Relaxed structures from a DFT study of ZnMe2 adsorbed on Ru(0001), with a quarter layer of O in hcp hollows (2×2)

They can include metastable forms and reference structures, such as a clean host or a free molecule. Learned potentials proposed many of the starting structures, and made any amorphous part.

A slab (C2H6O4Ru64Zn), relaxed in r2SCAN+rVV10 with the first 32 atoms held:
77
Lattice="10.788 0 0 -5.394 9.3427 0 0 0 28" pbc="T T F"
Ru 0 1.557 5
Ru 2.697 1.557 5
Ru 5.394 1.557 5
Ru 8.091 1.557 5
Ru -1.349 3.893 5
Ru 1.349 3.893 5
Ru 4.045 3.893 5
Ru 6.743 3.893 5
Ru -2.697 6.229 5
Ru 0 6.229 5
Ru 2.697 6.229 5
Ru 5.394 6.229 5
Ru -4.045 8.564 5
Ru -1.349 8.564 5
Ru 1.349 8.564 5
Ru 4.045 8.564 5
Ru 1.349 0.779 7.126
Ru 4.045 0.779 7.126
Ru 6.743 0.779 7.126
Ru 9.44 0.779 7.126
Ru 0 3.114 7.126
Ru 2.697 3.114 7.126
Ru 5.394 3.114 7.126
Ru 8.091 3.114 7.126
Ru -1.349 5.45 7.126
Ru 1.349 5.45 7.126
Ru 4.045 5.45 7.126
Ru 6.743 5.45 7.126
Ru -2.697 7.786 7.126
Ru 0 7.786 7.126
Ru 2.697 7.786 7.126
Ru 5.394 7.786 7.126
Ru 0.006 1.551 9.211
Ru 5.403 1.552 9.215
Ru -2.696 6.228 9.206
Ru 2.705 6.227 9.211
Ru 2.702 1.539 9.27
Ru 8.095 1.528 9.27
Ru -1.323 3.901 9.27
Ru 1.332 3.902 9.255
Ru 4.064 3.898 9.269
Ru 6.722 3.904 9.271
Ru 0.006 6.202 9.27
Ru 5.401 6.202 9.277
Ru -4.019 8.572 9.277
Ru -1.368 8.576 9.271
Ru 1.376 8.575 9.27
Ru 4.025 8.576 9.269
Ru 2.702 3.112 11.32
Ru 8.095 3.114 11.273
Ru 0.003 7.783 11.273
Ru 5.394 7.786 11.271
Ru 1.429 0.726 11.359
Ru 3.974 0.725 11.357
Ru 6.833 0.726 11.358
Ru 9.364 0.736 11.361
Ru -0.009 3.182 11.36
Ru 5.405 3.203 11.356
Ru -1.29 5.416 11.356
Ru 1.286 5.424 11.359
Ru 4.132 5.407 11.359
Ru 6.667 5.404 11.361
Ru -2.694 7.874 11.361
Ru 2.696 7.873 11.361
O 0.007 1.527 12.502
O 5.415 1.545 12.479
O -2.717 6.24 12.507
O 2.727 6.238 12.502
C 2.782 3.065 13.449
Zn -0.058 4.708 13.561
H 1.902 2.542 13.835
H 3.678 2.549 13.798
H 2.794 4.089 13.835
C -0.046 4.712 15.49
H 0.846 5.226 15.85
H -0.04 3.686 15.86
H -0.932 5.224 15.867

A slab (C2H6O4Ru64Zn), relaxed in r2SCAN+rVV10 with the first 32 atoms held:
77
Lattice="10.788 0 0 -5.394 9.3427 0 0 0 28" pbc="T T F"
Ru 0 1.557 5
Ru 2.697 1.557 5
Ru 5.394 1.557 5
Ru 8.091 1.557 5
Ru -1.349 3.893 5
Ru 1.349 3.893 5
Ru 4.045 3.893 5
Ru 6.743 3.893 5
Ru -2.697 6.229 5
Ru 0 6.229 5
Ru 2.697 6.229 5
Ru 5.394 6.229 5
Ru -4.045 8.564 5
Ru -1.349 8.564 5
Ru 1.349 8.564 5
Ru 4.045 8.564 5
Ru 1.349 0.779 7.126
Ru 4.045 0.779 7.126
Ru 6.743 0.779 7.126
Ru 9.44 0.779 7.126
Ru 0 3.114 7.126
Ru 2.697 3.114 7.126
Ru 5.394 3.114 7.126
Ru 8.091 3.114 7.126
Ru -1.349 5.45 7.126
Ru 1.349 5.45 7.126
Ru 4.045 5.45 7.126
Ru 6.743 5.45 7.126
Ru -2.697 7.786 7.126
Ru 0 7.786 7.126
Ru 2.697 7.786 7.126
Ru 5.394 7.786 7.126
Ru 0.006 1.551 9.211
Ru 5.403 1.552 9.215
Ru -2.696 6.228 9.205
Ru 2.705 6.227 9.211
Ru 2.702 1.539 9.27
Ru 8.095 1.528 9.27
Ru -1.323 3.902 9.27
Ru 1.333 3.902 9.255
Ru 4.064 3.898 9.269
Ru 6.722 3.904 9.271
Ru 0.005 6.202 9.27
Ru 5.401 6.202 9.277
Ru -4.019 8.572 9.277
Ru -1.368 8.576 9.271
Ru 1.375 8.575 9.27
Ru 4.025 8.576 9.269
Ru 2.702 3.112 11.32
Ru 8.095 3.114 11.273
Ru 0.003 7.783 11.273
Ru 5.394 7.786 11.271
Ru 1.429 0.725 11.359
Ru 3.974 0.725 11.357
Ru 6.833 0.726 11.358
Ru 9.364 0.736 11.361
Ru -0.009 3.181 11.359
Ru 5.405 3.203 11.356
Ru -1.289 5.416 11.356
Ru 1.286 5.424 11.36
Ru 4.132 5.407 11.359
Ru 6.667 5.404 11.361
Ru -2.694 7.874 11.361
Ru 2.696 7.872 11.361
O 0.007 1.527 12.502
O 5.415 1.545 12.479
O -2.717 6.24 12.507
O 2.727 6.238 12.503
C 2.78 3.067 13.45
Zn -0.058 4.704 13.56
H 1.902 2.541 13.835
H 3.678 2.553 13.799
H 2.788 4.09 13.836
C -0.047 4.674 15.488
H -0.051 3.64 15.836
H -0.926 5.188 15.877
H 0.852 5.17 15.857

A slab (C2H6O4Ru64Zn), relaxed in r2SCAN+rVV10 with the first 32 atoms held:
77
Lattice="10.788 0 0 -5.394 9.3427 0 0 0 28" pbc="T T F"
Ru 0 1.557 5
Ru 2.697 1.557 5
Ru 5.394 1.557 5
Ru 8.091 1.557 5
Ru -1.349 3.893 5
Ru 1.349 3.893 5
Ru 4.045 3.893 5
Ru 6.743 3.893 5
Ru -2.697 6.229 5
Ru 0 6.229 5
Ru 2.697 6.229 5
Ru 5.394 6.229 5
Ru -4.045 8.564 5
Ru -1.349 8.564 5
Ru 1.349 8.564 5
Ru 4.045 8.564 5
Ru 1.349 0.779 7.126
Ru 4.045 0.779 7.126
Ru 6.743 0.779 7.126
Ru 9.44 0.779 7.126
Ru 0 3.114 7.126
Ru 2.697 3.114 7.126
Ru 5.394 3.114 7.126
Ru 8.091 3.114 7.126
Ru -1.349 5.45 7.126
Ru 1.349 5.45 7.126
Ru 4.045 5.45 7.126
Ru 6.743 5.45 7.126
Ru -2.697 7.786 7.126
Ru 0 7.786 7.126
Ru 2.697 7.786 7.126
Ru 5.394 7.786 7.126
Ru 0.008 1.553 9.214
Ru 5.4 1.553 9.214
Ru -2.69 6.226 9.217
Ru 2.704 6.222 9.208
Ru 2.701 1.525 9.277
Ru 8.096 1.529 9.272
Ru -1.32 3.905 9.273
Ru 1.323 3.907 9.267
Ru 4.074 3.903 9.27
Ru 6.717 3.91 9.27
Ru 0.003 6.2 9.277
Ru 5.401 6.201 9.277
Ru -4.018 8.572 9.285
Ru -1.373 8.576 9.282
Ru 1.371 8.577 9.265
Ru 4.026 8.582 9.261
Ru 2.696 3.116 11.265
Ru 8.09 3.116 11.266
Ru 0.01 7.787 11.3
Ru 5.383 7.787 11.296
Ru 2.699 7.865 11.311
Ru 1.436 0.734 11.364
Ru 3.967 0.74 11.362
Ru 6.833 0.737 11.355
Ru 9.358 0.741 11.354
Ru 0 3.202 11.361
Ru 5.393 3.203 11.362
Ru -1.268 5.394 11.363
Ru 1.274 5.393 11.353
Ru 4.128 5.391 11.357
Ru 6.668 5.401 11.363
Ru -2.697 7.872 11.367
O 0.002 1.554 12.49
O 5.406 1.555 12.49
O -2.691 6.221 12.494
O 2.7 6.209 12.507
H 0.284 7.393 13.368
H 5.02 7.476 13.445
Zn 2.634 7.99 14.142
H 0.269 9.022 14.145
C 0.685 8.016 14.213
H 4.968 9.082 14.245
C 4.576 8.065 14.287
H 0.253 7.527 15.092
H 4.977 7.579 15.183

A slab (C2H6O4Ru64Zn), relaxed in r2SCAN+rVV10 with the first 32 atoms held:
77
Lattice="10.788 0 0 -5.394 9.3427 0 0 0 28" pbc="T T F"
Ru 0 1.557 5
Ru 2.697 1.557 5
Ru 5.394 1.557 5
Ru 8.091 1.557 5
Ru -1.349 3.893 5
Ru 1.349 3.893 5
Ru 4.045 3.893 5
Ru 6.743 3.893 5
Ru -2.697 6.229 5
Ru 0 6.229 5
Ru 2.697 6.229 5
Ru 5.394 6.229 5
Ru -4.045 8.564 5
Ru -1.349 8.564 5
Ru 1.349 8.564 5
Ru 4.045 8.564 5
Ru 1.349 0.779 7.126
Ru 4.045 0.779 7.126
Ru 6.743 0.779 7.126
Ru 9.44 0.779 7.126
Ru 0 3.114 7.126
Ru 2.697 3.114 7.126
Ru 5.394 3.114 7.126
Ru 8.091 3.114 7.126
Ru -1.349 5.45 7.126
Ru 1.349 5.45 7.126
Ru 4.045 5.45 7.126
Ru 6.743 5.45 7.126
Ru -2.697 7.786 7.126
Ru 0 7.786 7.126
Ru 2.697 7.786 7.126
Ru 5.394 7.786 7.126
Ru 0.007 1.55 9.208
Ru 5.401 1.555 9.217
Ru -2.691 6.225 9.215
Ru 2.705 6.225 9.214
Ru 2.704 1.529 9.277
Ru 8.095 1.529 9.277
Ru -1.326 3.906 9.264
Ru 1.329 3.91 9.262
Ru 4.073 3.901 9.284
Ru 6.717 3.905 9.281
Ru 0.006 6.2 9.272
Ru 5.399 6.196 9.277
Ru -4.017 8.574 9.27
Ru -1.374 8.581 9.27
Ru 1.377 8.576 9.273
Ru 4.02 8.579 9.267
Ru 2.686 3.115 11.3
Ru 8.1 3.116 11.296
Ru 0 3.193 11.311
Ru 0 7.787 11.266
Ru 5.393 7.787 11.264
Ru 1.432 0.717 11.355
Ru 3.973 0.728 11.362
Ru 6.824 0.724 11.364
Ru 9.365 0.723 11.355
Ru 5.395 3.2 11.367
Ru -1.259 5.407 11.355
Ru 1.267 5.413 11.355
Ru 4.134 5.406 11.363
Ru 6.665 5.41 11.363
Ru -2.697 7.873 11.362
Ru 2.697 7.873 11.361
O 0.008 1.538 12.506
O 5.4 1.549 12.494
O -2.685 6.224 12.49
O 2.7 6.226 12.49
H 2.41 2.719 13.364
H 8.469 2.794 13.448
Zn 0.061 3.314 14.143
H 2.425 4.351 14.141
C 2.011 3.344 14.209
H -2.275 4.401 14.246
C -1.881 3.385 14.291
H 2.45 2.856 15.086
H 8.508 2.9 15.188

A slab (C2H6O4Ru64Zn), relaxed in r2SCAN+rVV10 with the first 32 atoms held:
77
Lattice="10.788 0 0 -5.394 9.3427 0 0 0 28" pbc="T T F"
Ru 0 1.557 5
Ru 2.697 1.557 5
Ru 5.394 1.557 5
Ru 8.091 1.557 5
Ru -1.349 3.893 5
Ru 1.349 3.893 5
Ru 4.045 3.893 5
Ru 6.743 3.893 5
Ru -2.697 6.229 5
Ru 0 6.229 5
Ru 2.697 6.229 5
Ru 5.394 6.229 5
Ru -4.045 8.564 5
Ru -1.349 8.564 5
Ru 1.349 8.564 5
Ru 4.045 8.564 5
Ru 1.349 0.779 7.126
Ru 4.045 0.779 7.126
Ru 6.743 0.779 7.126
Ru 9.44 0.779 7.126
Ru 0 3.114 7.126
Ru 2.697 3.114 7.126
Ru 5.394 3.114 7.126
Ru 8.091 3.114 7.126
Ru -1.349 5.45 7.126
Ru 1.349 5.45 7.126
Ru 4.045 5.45 7.126
Ru 6.743 5.45 7.126
Ru -2.697 7.786 7.126
Ru 0 7.786 7.126
Ru 2.697 7.786 7.126
Ru 5.394 7.786 7.126
Ru 0.006 1.551 9.211
Ru 5.403 1.552 9.215
Ru -2.696 6.228 9.206
Ru 2.705 6.227 9.211
Ru 2.702 1.539 9.27
Ru 8.095 1.528 9.27
Ru -1.323 3.901 9.27
Ru 1.332 3.902 9.255
Ru 4.064 3.898 9.269
Ru 6.722 3.904 9.271
Ru 0.005 6.202 9.27
Ru 5.401 6.202 9.277
Ru -4.019 8.572 9.277
Ru -1.368 8.576 9.271
Ru 1.376 8.575 9.27
Ru 4.025 8.576 9.269
Ru 2.702 3.112 11.32
Ru 8.095 3.114 11.273
Ru 0.003 7.783 11.273
Ru 5.394 7.786 11.271
Ru 1.429 0.726 11.359
Ru 3.974 0.725 11.357
Ru 6.833 0.726 11.358
Ru 9.364 0.736 11.361
Ru -0.009 3.182 11.36
Ru 5.405 3.203 11.357
Ru -1.29 5.416 11.356
Ru 1.286 5.424 11.36
Ru 4.132 5.407 11.359
Ru 6.667 5.404 11.36
Ru -2.694 7.874 11.361
Ru 2.696 7.872 11.361
O 0.007 1.527 12.503
O 5.415 1.545 12.479
O -2.717 6.24 12.507
O 2.727 6.238 12.502
C 2.783 3.066 13.449
Zn -0.058 4.705 13.561
H 1.905 2.54 13.834
H 3.68 2.551 13.798
H 2.792 4.089 13.835
C -0.046 4.701 15.49
H 0.027 3.675 15.853
H -0.963 5.153 15.87
H 0.812 5.269 15.853

A slab (C2H6O4Ru64Zn), relaxed in r2SCAN+rVV10 with the first 32 atoms held:
77
Lattice="10.788 0 0 -5.394 9.3427 0 0 0 28" pbc="T T F"
Ru 0 1.557 5
Ru 2.697 1.557 5
Ru 5.394 1.557 5
Ru 8.091 1.557 5
Ru -1.349 3.893 5
Ru 1.349 3.893 5
Ru 4.045 3.893 5
Ru 6.743 3.893 5
Ru -2.697 6.229 5
Ru 0 6.229 5
Ru 2.697 6.229 5
Ru 5.394 6.229 5
Ru -4.045 8.564 5
Ru -1.349 8.564 5
Ru 1.349 8.564 5
Ru 4.045 8.564 5
Ru 1.349 0.779 7.126
Ru 4.045 0.779 7.126
Ru 6.743 0.779 7.126
Ru 9.44 0.779 7.126
Ru 0 3.114 7.126
Ru 2.697 3.114 7.126
Ru 5.394 3.114 7.126
Ru 8.091 3.114 7.126
Ru -1.349 5.45 7.126
Ru 1.349 5.45 7.126
Ru 4.045 5.45 7.126
Ru 6.743 5.45 7.126
Ru -2.697 7.786 7.126
Ru 0 7.786 7.126
Ru 2.697 7.786 7.126
Ru 5.394 7.786 7.126
Ru 0.008 1.55 9.21
Ru 5.397 1.552 9.216
Ru -2.693 6.227 9.211
Ru 2.709 6.228 9.206
Ru 2.701 1.527 9.27
Ru 8.095 1.54 9.269
Ru -1.329 3.9 9.257
Ru 1.327 3.906 9.267
Ru 4.07 3.902 9.274
Ru 6.729 3.899 9.268
Ru 0.004 6.203 9.27
Ru 5.396 6.202 9.277
Ru -4.02 8.575 9.274
Ru -1.372 8.579 9.268
Ru 1.372 8.573 9.273
Ru 4.024 8.574 9.273
Ru 2.692 3.113 11.272
Ru 8.089 3.112 11.32
Ru -0.002 7.782 11.272
Ru 5.395 7.786 11.271
Ru 1.433 0.731 11.364
Ru 3.963 0.731 11.359
Ru 6.823 0.721 11.358
Ru 9.368 0.73 11.356
Ru 0.009 3.182 11.359
Ru 5.385 3.203 11.357
Ru -1.276 5.419 11.359
Ru 1.299 5.422 11.358
Ru 4.13 5.399 11.363
Ru 6.665 5.411 11.356
Ru -2.695 7.873 11.361
Ru 2.695 7.873 11.362
O 0.007 1.528 12.502
O 5.385 1.543 12.48
O -2.711 6.239 12.501
O 2.732 6.24 12.508
C 8.009 3.069 13.448
Zn 0.084 4.701 13.561
H 8.888 2.546 13.834
H 7.112 2.554 13.799
H 7.998 4.093 13.833
C 0.064 4.687 15.49
H 0.103 3.658 15.85
H -0.853 5.156 15.851
H 0.924 5.236 15.876

A slab (C2H6O4Ru64Zn), relaxed in r2SCAN+rVV10 with the first 32 atoms held:
77
Lattice="10.788 0 0 -5.394 9.3427 0 0 0 28" pbc="T T F"
Ru 0 1.557 5
Ru 2.697 1.557 5
Ru 5.394 1.557 5
Ru 8.091 1.557 5
Ru -1.349 3.893 5
Ru 1.349 3.893 5
Ru 4.045 3.893 5
Ru 6.743 3.893 5
Ru -2.697 6.229 5
Ru 0 6.229 5
Ru 2.697 6.229 5
Ru 5.394 6.229 5
Ru -4.045 8.564 5
Ru -1.349 8.564 5
Ru 1.349 8.564 5
Ru 4.045 8.564 5
Ru 1.349 0.779 7.126
Ru 4.045 0.779 7.126
Ru 6.743 0.779 7.126
Ru 9.44 0.779 7.126
Ru 0 3.114 7.126
Ru 2.697 3.114 7.126
Ru 5.394 3.114 7.126
Ru 8.091 3.114 7.126
Ru -1.349 5.45 7.126
Ru 1.349 5.45 7.126
Ru 4.045 5.45 7.126
Ru 6.743 5.45 7.126
Ru -2.697 7.786 7.126
Ru 0 7.786 7.126
Ru 2.697 7.786 7.126
Ru 5.394 7.786 7.126
Ru 0.008 1.55 9.21
Ru 5.397 1.552 9.216
Ru -2.693 6.227 9.211
Ru 2.709 6.228 9.206
Ru 2.701 1.527 9.27
Ru 8.095 1.54 9.269
Ru -1.328 3.9 9.257
Ru 1.327 3.906 9.267
Ru 4.07 3.902 9.274
Ru 6.729 3.899 9.268
Ru 0.004 6.203 9.27
Ru 5.396 6.202 9.277
Ru -4.02 8.575 9.274
Ru -1.372 8.579 9.268
Ru 1.372 8.573 9.273
Ru 4.024 8.574 9.273
Ru 2.693 3.113 11.272
Ru 8.089 3.112 11.32
Ru -0.002 7.782 11.272
Ru 5.395 7.786 11.271
Ru 1.433 0.731 11.364
Ru 3.963 0.731 11.359
Ru 6.823 0.721 11.358
Ru 9.368 0.73 11.356
Ru 0.009 3.183 11.359
Ru 5.385 3.203 11.357
Ru -1.276 5.419 11.36
Ru 1.299 5.422 11.358
Ru 4.13 5.399 11.363
Ru 6.665 5.411 11.356
Ru -2.695 7.873 11.361
Ru 2.695 7.873 11.362
O 0.007 1.529 12.502
O 5.385 1.543 12.48
O -2.711 6.239 12.502
O 2.732 6.24 12.508
C 8.009 3.07 13.448
Zn 0.085 4.704 13.561
H 8.888 2.546 13.834
H 7.112 2.554 13.799
H 7.998 4.093 13.833
C 0.067 4.691 15.49
H 0.032 3.662 15.85
H -0.812 5.226 15.853
H 0.966 5.175 15.874

A slab (C2H6O4Ru64Zn), relaxed in r2SCAN+rVV10 with the first 32 atoms held:
77
Lattice="10.788 0 0 -5.394 9.3427 0 0 0 28" pbc="T T F"
Ru 0 1.557 5
Ru 2.697 1.557 5
Ru 5.394 1.557 5
Ru 8.091 1.557 5
Ru -1.349 3.893 5
Ru 1.349 3.893 5
Ru 4.045 3.893 5
Ru 6.743 3.893 5
Ru -2.697 6.229 5
Ru 0 6.229 5
Ru 2.697 6.229 5
Ru 5.394 6.229 5
Ru -4.045 8.564 5
Ru -1.349 8.564 5
Ru 1.349 8.564 5
Ru 4.045 8.564 5
Ru 1.349 0.779 7.126
Ru 4.045 0.779 7.126
Ru 6.743 0.779 7.126
Ru 9.44 0.779 7.126
Ru 0 3.114 7.126
Ru 2.697 3.114 7.126
Ru 5.394 3.114 7.126
Ru 8.091 3.114 7.126
Ru -1.349 5.45 7.126
Ru 1.349 5.45 7.126
Ru 4.045 5.45 7.126
Ru 6.743 5.45 7.126
Ru -2.697 7.786 7.126
Ru 0 7.786 7.126
Ru 2.697 7.786 7.126
Ru 5.394 7.786 7.126
Ru 0.003 1.554 9.211
Ru 5.404 1.554 9.21
Ru -2.69 6.219 9.206
Ru 2.703 6.229 9.216
Ru 2.701 1.536 9.257
Ru 8.095 1.53 9.274
Ru -1.324 3.905 9.277
Ru 1.336 3.902 9.268
Ru 4.062 3.899 9.269
Ru 6.723 3.907 9.273
Ru 0.004 6.203 9.274
Ru 5.399 6.204 9.273
Ru -4.021 8.574 9.27
Ru -1.37 8.577 9.267
Ru 1.377 8.576 9.27
Ru 4.021 8.578 9.268
Ru 2.698 3.118 11.32
Ru 8.091 3.113 11.271
Ru -0.001 7.79 11.272
Ru 5.396 7.79 11.272
Ru 1.412 0.732 11.36
Ru 3.992 0.737 11.358
Ru 6.826 0.73 11.363
Ru 9.365 0.734 11.361
Ru -0.004 3.201 11.357
Ru 5.401 3.201 11.355
Ru -1.262 5.403 11.363
Ru 1.268 5.414 11.357
Ru 4.136 5.409 11.358
Ru 6.666 5.408 11.361
Ru -2.697 7.843 11.358
Ru 2.697 7.881 11.359
O -0.016 1.564 12.502
O 5.423 1.566 12.502
O -2.689 6.193 12.508
O 2.705 6.244 12.48
C 2.695 3.208 13.448
Zn -2.68 9.255 13.561
H 1.803 2.706 13.832
H 3.588 2.707 13.834
H 2.694 4.242 13.799
C -2.661 9.285 15.49
H 3.631 0.456 15.838
H 1.854 0.472 15.859
H -2.665 8.266 15.88

A slab (C2H6O4Ru64Zn), relaxed in r2SCAN+rVV10 with the first 32 atoms held:
77
Lattice="10.788 0 0 -5.394 9.3427 0 0 0 28" pbc="T T F"
Ru 0 1.557 5
Ru 2.697 1.557 5
Ru 5.394 1.557 5
Ru 8.091 1.557 5
Ru -1.349 3.893 5
Ru 1.349 3.893 5
Ru 4.045 3.893 5
Ru 6.743 3.893 5
Ru -2.697 6.229 5
Ru 0 6.229 5
Ru 2.697 6.229 5
Ru 5.394 6.229 5
Ru -4.045 8.564 5
Ru -1.349 8.564 5
Ru 1.349 8.564 5
Ru 4.045 8.564 5
Ru 1.349 0.779 7.126
Ru 4.045 0.779 7.126
Ru 6.743 0.779 7.126
Ru 9.44 0.779 7.126
Ru 0 3.114 7.126
Ru 2.697 3.114 7.126
Ru 5.394 3.114 7.126
Ru 8.091 3.114 7.126
Ru -1.349 5.45 7.126
Ru 1.349 5.45 7.126
Ru 4.045 5.45 7.126
Ru 6.743 5.45 7.126
Ru -2.697 7.786 7.126
Ru 0 7.786 7.126
Ru 2.697 7.786 7.126
Ru 5.394 7.786 7.126
Ru 0.012 1.556 9.206
Ru 5.398 1.556 9.211
Ru -2.694 6.224 9.216
Ru 2.705 6.221 9.21
Ru 2.699 1.531 9.277
Ru 8.095 1.531 9.27
Ru -1.325 3.901 9.273
Ru 1.327 3.903 9.273
Ru 4.071 3.903 9.273
Ru 6.719 3.908 9.268
Ru 0.004 6.211 9.268
Ru 5.398 6.198 9.27
Ru -4.021 8.574 9.274
Ru -1.362 8.57 9.268
Ru 1.368 8.572 9.257
Ru 4.024 8.577 9.267
Ru 2.698 3.115 11.271
Ru 8.089 3.111 11.272
Ru -0.002 7.783 11.32
Ru 5.389 7.784 11.272
Ru 1.433 0.728 11.363
Ru 3.968 0.74 11.356
Ru 6.815 0.747 11.36
Ru 9.391 0.751 11.357
Ru -0.002 3.202 11.361
Ru 5.396 3.202 11.36
Ru -1.268 5.392 11.357
Ru 1.277 5.401 11.355
Ru 4.13 5.403 11.364
Ru 6.66 5.402 11.359
Ru -2.706 7.874 11.357
Ru 2.706 7.854 11.359
O 0.035 1.569 12.508
O 5.38 1.568 12.501
O -2.706 6.215 12.479
O 2.704 6.2 12.502
C -0.085 7.74 13.448
Zn 8.182 0.027 13.561
H -0.975 7.212 13.797
H 0.801 7.231 13.837
H -0.112 8.765 13.829
C 8.191 0.027 15.491
H 8.675 0.931 15.862
H 3.342 8.498 15.854
H 1.772 9.331 15.864

A slab (C2H6O4Ru64Zn), relaxed in rev-vdW-DF2 with the first 32 atoms held:
77
Lattice="10.8452 0 0 -5.4226 9.3922 0 0 0 28.1484" pbc="T T F"
Ru 0 1.565 5.027
Ru 2.711 1.565 5.027
Ru 5.423 1.565 5.027
Ru 8.134 1.565 5.027
Ru -1.356 3.914 5.027
Ru 1.356 3.914 5.027
Ru 4.066 3.914 5.027
Ru 6.779 3.914 5.027
Ru -2.711 6.262 5.027
Ru 0 6.262 5.027
Ru 2.711 6.262 5.027
Ru 5.423 6.262 5.027
Ru -4.066 8.609 5.027
Ru -1.356 8.609 5.027
Ru 1.356 8.609 5.027
Ru 4.066 8.609 5.027
Ru 1.356 0.783 7.164
Ru 4.066 0.783 7.164
Ru 6.779 0.783 7.164
Ru 9.49 0.783 7.164
Ru 0 3.131 7.164
Ru 2.711 3.131 7.164
Ru 5.423 3.131 7.164
Ru 8.134 3.131 7.164
Ru -1.356 5.479 7.164
Ru 1.356 5.479 7.164
Ru 4.066 5.479 7.164
Ru 6.779 5.479 7.164
Ru -2.711 7.827 7.164
Ru 0 7.827 7.164
Ru 2.711 7.827 7.164
Ru 5.423 7.827 7.164
Ru 2.713 1.541 9.323
Ru 8.137 1.542 9.317
Ru 0.011 1.565 9.256
Ru 5.427 1.564 9.262
Ru -1.334 3.922 9.32
Ru 1.336 3.923 9.319
Ru 4.09 3.923 9.32
Ru 6.756 3.927 9.315
Ru 0.003 6.246 9.316
Ru 5.426 6.234 9.317
Ru -2.708 6.257 9.267
Ru 2.719 6.255 9.262
Ru -4.045 8.619 9.32
Ru -1.368 8.616 9.315
Ru 1.373 8.616 9.306
Ru 4.047 8.621 9.314
Ru 2.712 3.132 11.332
Ru 8.132 3.127 11.334
Ru 5.418 7.825 11.334
Ru 1.438 0.733 11.422
Ru 3.991 0.746 11.415
Ru 6.85 0.752 11.421
Ru 9.443 0.757 11.415
Ru -0.002 3.216 11.42
Ru 5.423 3.216 11.42
Ru -1.277 5.421 11.416
Ru 1.286 5.431 11.414
Ru 4.15 5.432 11.423
Ru 6.697 5.433 11.419
Ru -0.004 7.824 11.386
Ru -2.722 7.913 11.415
Ru 2.72 7.895 11.42
O -2.72 6.248 12.546
O 0.037 1.578 12.575
O 5.407 1.576 12.568
O 2.717 6.232 12.568
C -0.09 7.777 13.522
Zn 8.248 0.05 13.652
H 0.793 7.244 13.908
H -0.996 7.261 13.869
H -0.097 8.808 13.908
C 8.229 0.035 15.597
H 9.184 0.422 15.975
H 7.406 0.667 15.958
H 2.659 8.398 15.95

A slab (C2H6O4Ru64Zn), relaxed in vdW-DF2 with the first 32 atoms held:
77
Lattice="11.1785 0 0 -5.5893 9.6809 0 0 0 29.0136" pbc="T T F"
Ru 0 1.613 5.181
Ru 2.795 1.613 5.181
Ru 5.589 1.613 5.181
Ru 8.384 1.613 5.181
Ru -1.398 4.034 5.181
Ru 1.398 4.034 5.181
Ru 4.191 4.034 5.181
Ru 6.987 4.034 5.181
Ru -2.795 6.455 5.181
Ru 0 6.455 5.181
Ru 2.795 6.455 5.181
Ru 5.589 6.455 5.181
Ru -4.191 8.874 5.181
Ru -1.398 8.874 5.181
Ru 1.398 8.874 5.181
Ru 4.191 8.874 5.181
Ru 1.398 0.807 7.384
Ru 4.191 0.807 7.384
Ru 6.987 0.807 7.384
Ru 9.782 0.807 7.384
Ru 0 3.227 7.384
Ru 2.795 3.227 7.384
Ru 5.589 3.227 7.384
Ru 8.384 3.227 7.384
Ru -1.398 5.647 7.384
Ru 1.398 5.647 7.384
Ru 4.191 5.647 7.384
Ru 6.987 5.647 7.384
Ru -2.795 8.068 7.384
Ru 0 8.068 7.384
Ru 2.795 8.068 7.384
Ru 5.589 8.068 7.384
Ru 0.007 1.611 9.543
Ru 5.594 1.611 9.542
Ru 2.8 6.45 9.541
Ru -2.789 6.451 9.544
Ru 2.799 1.579 9.612
Ru 8.388 1.581 9.608
Ru -1.366 4.048 9.61
Ru 4.223 4.047 9.609
Ru 1.367 4.051 9.605
Ru 6.957 4.051 9.605
Ru 0.004 6.421 9.613
Ru 5.593 6.42 9.61
Ru -4.16 8.887 9.612
Ru -1.427 8.891 9.611
Ru 1.427 8.888 9.607
Ru 4.164 8.892 9.601
Ru 2.793 3.229 11.668
Ru 8.382 3.228 11.668
Ru -0.001 8.068 11.688
Ru 5.586 8.068 11.671
Ru 1.494 0.752 11.782
Ru 4.101 0.762 11.776
Ru 7.088 0.757 11.772
Ru 9.693 0.758 11.774
Ru -0.001 3.327 11.779
Ru 5.587 3.33 11.78
Ru -1.303 5.584 11.778
Ru 1.312 5.588 11.772
Ru 4.287 5.591 11.781
Ru 6.896 5.596 11.78
Ru -2.8 8.169 11.778
Ru 2.801 8.169 11.757
O 0.003 1.606 12.905
O 5.6 1.606 12.901
O -2.786 6.449 12.899
O 2.793 6.453 12.91
H 0.213 7.812 13.972
H 4.865 7.678 14.882
C 0.435 8.275 14.955
H 0.016 9.284 14.964
Zn 2.408 8.313 15.192
H 4.727 9.421 15.202
C 4.358 8.433 15.49
H -0.085 7.667 15.699
H 4.612 8.259 16.537
